Relaxed structures: R-3m RbLuS2(10-11) on P63/mmc MoTe2(0001)

4 cells of RbLuS2(10-11) on 11 of MoTe2(0001), with [2-31-1] along [5-4-10]; the film is strained by +3.0% and −4.2% in the plane and +0.5% along its normal. The learned potential PET-MAD placed the film on the substrate, for up to three pairs of terminations. DFT then relaxed up to 6 Å on each side of the interface, with the rest of the substrate held and the rest of the film rigid, and the same atoms of each slab alone.

The interface (24 Lu, 44 Mo, 24 Rb, 48 S and 88 Te atoms), relaxed in r2SCAN+rVV10:
228
Lattice="-1.7729 9.2123 0 -12.4104 -3.0708 0 0 0 61.44" pbc="T T F"
Te -10.642 -2.047 6.518
Te -12.415 1.024 6.518
Te -8.87 1.024 6.518
Te -5.324 1.024 6.518
Te -1.778 1.024 6.518
Te -10.642 4.094 6.518
Te -7.097 4.094 6.518
Te -3.551 4.094 6.518
Te -8.87 7.165 6.518
Te -5.324 7.165 6.518
Te -1.778 7.165 6.518
Mo -12.417 -1.023 8.307
Mo -8.872 -1.023 8.307
Mo -5.326 -1.023 8.307
Mo -10.644 2.048 8.307
Mo -7.099 2.048 8.307
Mo -3.553 2.048 8.307
Mo -12.417 5.119 8.307
Mo -8.872 5.119 8.307
Mo -5.326 5.119 8.307
Mo -1.78 5.119 8.307
Mo -3.553 8.19 8.307
Te -10.643 -2.047 10.101
Te -12.416 1.024 10.101
Te -8.87 1.023 10.101
Te -5.325 1.024 10.101
Te -1.779 1.024 10.101
Te -10.643 4.094 10.101
Te -7.098 4.094 10.101
Te -3.552 4.094 10.101
Te -8.87 7.165 10.101
Te -5.325 7.165 10.101
Te -1.779 7.165 10.101
Te -12.41 -1.024 13.579
Te -8.865 -1.024 13.579
Te -5.319 -1.024 13.579
Te -10.637 2.047 13.579
Te -7.092 2.047 13.579
Te -3.546 2.047 13.579
Te -12.41 5.118 13.579
Te -8.865 5.118 13.579
Te -5.319 5.118 13.579
Te -1.773 5.118 13.579
Te -3.546 8.189 13.579
Mo -10.637 -2.047 15.374
Mo -12.41 1.024 15.374
Mo -8.865 1.024 15.374
Mo -5.319 1.024 15.374
Mo -1.773 1.024 15.374
Mo -10.637 4.094 15.374
Mo -7.092 4.094 15.374
Mo -3.546 4.094 15.374
Mo -8.865 7.165 15.374
Mo -5.319 7.165 15.374
Mo -1.773 7.165 15.374
Te -12.41 -1.024 17.17
Te -8.865 -1.024 17.17
Te -5.319 -1.024 17.17
Te -10.637 2.047 17.17
Te -7.092 2.047 17.17
Te -3.546 2.047 17.17
Te -12.41 5.118 17.17
Te -8.865 5.118 17.17
Te -5.319 5.118 17.17
Te -1.773 5.118 17.17
Te -3.546 8.189 17.17
Te -10.637 -2.047 20.699
Te -12.41 1.024 20.699
Te -8.865 1.024 20.699
Te -5.319 1.024 20.699
Te -1.773 1.024 20.699
Te -10.637 4.094 20.699
Te -7.092 4.094 20.699
Te -3.546 4.094 20.699
Te -8.865 7.165 20.699
Te -5.319 7.165 20.699
Te -1.773 7.165 20.699
Mo -12.41 -1.024 22.494
Mo -8.865 -1.024 22.494
Mo -5.319 -1.024 22.494
Mo -10.637 2.047 22.494
Mo -7.092 2.047 22.494
Mo -3.546 2.047 22.494
Mo -12.41 5.118 22.494
Mo -8.865 5.118 22.494
Mo -5.319 5.118 22.494
Mo -1.773 5.118 22.494
Mo -3.546 8.189 22.494
Te -10.637 -2.047 24.29
Te -12.41 1.024 24.29
Te -8.865 1.024 24.29
Te -5.319 1.024 24.29
Te -1.773 1.024 24.29
Te -10.637 4.094 24.29
Te -7.092 4.094 24.29
Te -3.546 4.094 24.29
Te -8.865 7.165 24.29
Te -5.319 7.165 24.29
Te -1.773 7.165 24.29
Te -12.39 -1.001 27.753
Te -8.85 -1.02 27.788
Te -5.312 -1.016 27.766
Te -10.616 2.066 27.784
Te -7.078 2.06 27.781
Te -3.543 2.066 27.754
Te -12.386 5.128 27.771
Te -8.847 5.124 27.779
Te -5.309 5.13 27.766
Te -1.754 5.126 27.768
Te -3.532 8.209 27.768
Mo -1.76 1.074 29.543
Mo -10.65 -2.044 29.567
Mo -12.39 1.027 29.567
Mo -8.85 1.035 29.573
Mo -5.297 1.027 29.561
Mo -10.618 4.118 29.582
Mo -7.075 4.113 29.575
Mo -3.538 4.103 29.557
Mo -8.837 7.16 29.576
Mo -5.32 7.177 29.556
Mo -1.746 7.178 29.553
Te -8.86 -1.045 31.33
Te -1.756 5.125 31.342
Te -3.535 8.24 31.299
Te -12.408 -1.007 31.373
Te -5.301 -1.013 31.375
Te -10.626 2.061 31.365
Te -7.059 2.061 31.354
Te -3.532 2.065 31.362
Te -12.405 5.13 31.377
Te -8.839 5.126 31.391
Te -5.295 5.135 31.358
Rb -8.718 0.614 34.37
Rb -3.312 6.557 34.361
S -2.563 3.551 35.016
S -9.646 6.696 35.032
S -11.394 -1.016 35.07
S -6.084 5.106 35.068
Lu -1.286 1.613 36.163
Lu -4.84 3.105 36.168
Lu -8.386 4.72 36.161
Lu -11.919 6.197 36.154
S -10.843 3.853 36.848
S -2.027 8.432 36.836
S -3.755 0.775 36.87
S -7.355 2.31 36.853
Rb -6.619 -0.709 37.453
Rb -1.298 5.414 37.452
Rb -10.329 0.831 37.608
Rb -5.015 6.974 37.594
S -9.749 -2.188 38.558
S -0.875 2.419 38.568
S -4.426 3.957 38.557
S -7.97 5.5 38.572
Lu -12.201 -2.968 39.397
Lu -3.335 1.649 39.395
Lu -6.883 3.179 39.4
Lu -10.427 4.722 39.392
S -5.755 0.946 40.294
S -9.3 2.481 40.294
S -12.846 4.016 40.294
S -3.982 8.623 40.294
Rb -8.731 -0.515 41.071
Rb -12.277 1.021 41.071
Rb -3.412 5.627 41.071
Rb -6.958 7.162 41.071
S -11.71 -1.977 41.849
S -2.845 2.629 41.849
S -6.391 4.165 41.849
S -9.937 5.7 41.849
Lu -1.757 0.407 42.77
Lu -5.303 1.943 42.77
Lu -8.849 3.478 42.77
Lu -12.395 5.013 42.77
S -4.216 -0.278 43.692
S -7.761 1.257 43.692
S -11.307 2.793 43.692
S -2.443 7.399 43.692
Rb -7.192 -1.739 44.469
Rb -10.738 -0.203 44.469
Rb -1.873 4.403 44.469
Rb -5.419 5.938 44.469
S -1.306 1.406 45.247
S -4.852 2.941 45.247
S -8.398 4.477 45.247
S -11.944 6.012 45.247
Lu -3.764 0.719 46.167
Lu -7.31 2.255 46.167
Lu -10.856 3.79 46.167
Lu -1.991 8.396 46.167
S -6.223 0.034 47.089
S -9.768 1.569 47.089
S -13.314 3.105 47.089
S -4.45 7.711 47.089
Rb -9.199 -1.427 47.867
Rb -12.745 0.109 47.867
Rb -3.88 4.715 47.867
Rb -7.426 6.25 47.867
S -12.178 -2.889 48.645
S -3.313 1.718 48.645
S -6.859 3.253 48.645
S -10.405 4.788 48.645
Lu -2.19 -0.53 49.555
Lu -5.727 1.017 49.556
Lu -9.282 2.54 49.555
Lu -12.819 4.088 49.556
S -8.186 0.216 50.367
S -11.751 1.752 50.37
S -2.868 6.357 50.367
S -6.432 7.893 50.37
Rb -2.305 3.351 51.393
Rb -9.397 6.422 51.393
Rb -11.303 -1.262 51.455
Rb -5.984 4.88 51.455
S -1.778 0.328 52.09
S -5.262 1.891 52.135
S -8.869 3.399 52.09
S -12.354 4.962 52.135
Lu -4.251 -0.537 52.791
Lu -7.796 1.047 52.772
Lu -11.343 2.533 52.791
Lu -2.477 7.189 52.772
S -6.555 -0.93 53.903
S -10.077 0.543 53.877
S -1.237 5.211 53.903
S -4.758 6.684 53.877
Rb -3.907 3.822 54.921
Rb -10.998 6.893 54.921

The strained slab of R-3m RbLuS2(10-11) alone (24 Lu, 24 Rb and 48 S atoms), relaxed in r2SCAN+rVV10:
96
Lattice="-1.7729 9.2123 0 -12.4104 -3.0708 0 0 0 34.56" pbc="T T F"
Rb -8.698 0.332 6.814
Rb -3.377 6.485 6.828
S -11.384 -1.029 7.87
S -2.549 3.602 7.871
S -6.064 5.115 7.872
S -9.643 6.668 7.867
Lu -1.278 1.631 8.976
Lu -4.828 3.121 8.988
Lu -8.369 4.7 8.975
Lu -11.921 6.19 8.988
S -7.355 2.283 9.611
S -2.036 8.425 9.612
S -3.747 0.781 9.673
S -10.839 3.852 9.674
Rb -6.621 -0.719 10.271
Rb -1.298 5.423 10.276
Rb -10.298 0.825 10.361
Rb -4.977 6.967 10.363
S -9.758 -2.2 11.386
S -0.873 2.405 11.387
S -4.439 3.942 11.387
S -7.965 5.476 11.386
Lu -12.21 -2.99 12.202
Lu -3.338 1.63 12.203
Lu -6.891 3.151 12.202
Lu -10.429 4.701 12.203
S -5.76 0.92 13.104
S -9.306 2.455 13.104
S -12.852 3.991 13.104
S -3.987 8.597 13.104
Rb -8.737 -0.541 13.882
Rb -12.283 0.995 13.882
Rb -3.418 5.601 13.882
Rb -6.964 7.136 13.882
S -11.715 -2.002 14.659
S -2.851 2.604 14.659
S -6.397 4.139 14.659
S -9.942 5.674 14.659
Lu -1.763 0.382 15.58
Lu -5.309 1.917 15.58
Lu -8.855 3.452 15.58
Lu -12.401 4.988 15.58
S -4.221 -0.304 16.502
S -7.767 1.232 16.502
S -11.313 2.767 16.502
S -2.449 7.373 16.502
Rb -7.198 -1.764 17.279
Rb -10.744 -0.229 17.279
Rb -1.879 4.377 17.279
Rb -5.425 5.913 17.279
S -1.312 1.38 18.057
S -4.858 2.915 18.057
S -8.404 4.451 18.057
S -11.949 5.986 18.057
Lu -3.77 0.693 18.978
Lu -7.316 2.229 18.978
Lu -10.862 3.764 18.978
Lu -1.997 8.37 18.978
S -6.228 0.008 19.9
S -9.774 1.543 19.9
S -13.32 3.079 19.9
S -4.455 7.685 19.9
Rb -9.205 -1.453 20.677
Rb -12.751 0.083 20.677
Rb -3.886 4.689 20.677
Rb -7.432 6.224 20.677
S -12.183 -2.914 21.455
S -3.319 1.692 21.455
S -6.865 3.227 21.455
S -10.41 4.763 21.455
Lu -5.733 0.991 22.366
Lu -9.288 2.514 22.366
Lu -12.825 4.062 22.366
Lu -3.969 8.656 22.366
S -8.192 0.19 23.178
S -11.756 1.726 23.18
S -2.874 6.332 23.178
S -6.438 7.868 23.18
Rb -2.311 3.326 24.204
Rb -9.402 6.396 24.204
Rb -11.309 -1.287 24.265
Rb -5.99 4.854 24.265
S -1.783 0.302 24.901
S -5.268 1.865 24.945
S -8.875 3.373 24.901
S -12.36 4.936 24.945
Lu -4.257 -0.563 25.601
Lu -7.801 1.021 25.582
Lu -11.349 2.507 25.601
Lu -2.483 7.163 25.582
S -6.561 -0.956 26.713
S -10.082 0.517 26.688
S -1.243 5.186 26.713
S -4.764 6.658 26.688
Rb -3.912 3.797 27.731
Rb -11.004 6.867 27.731
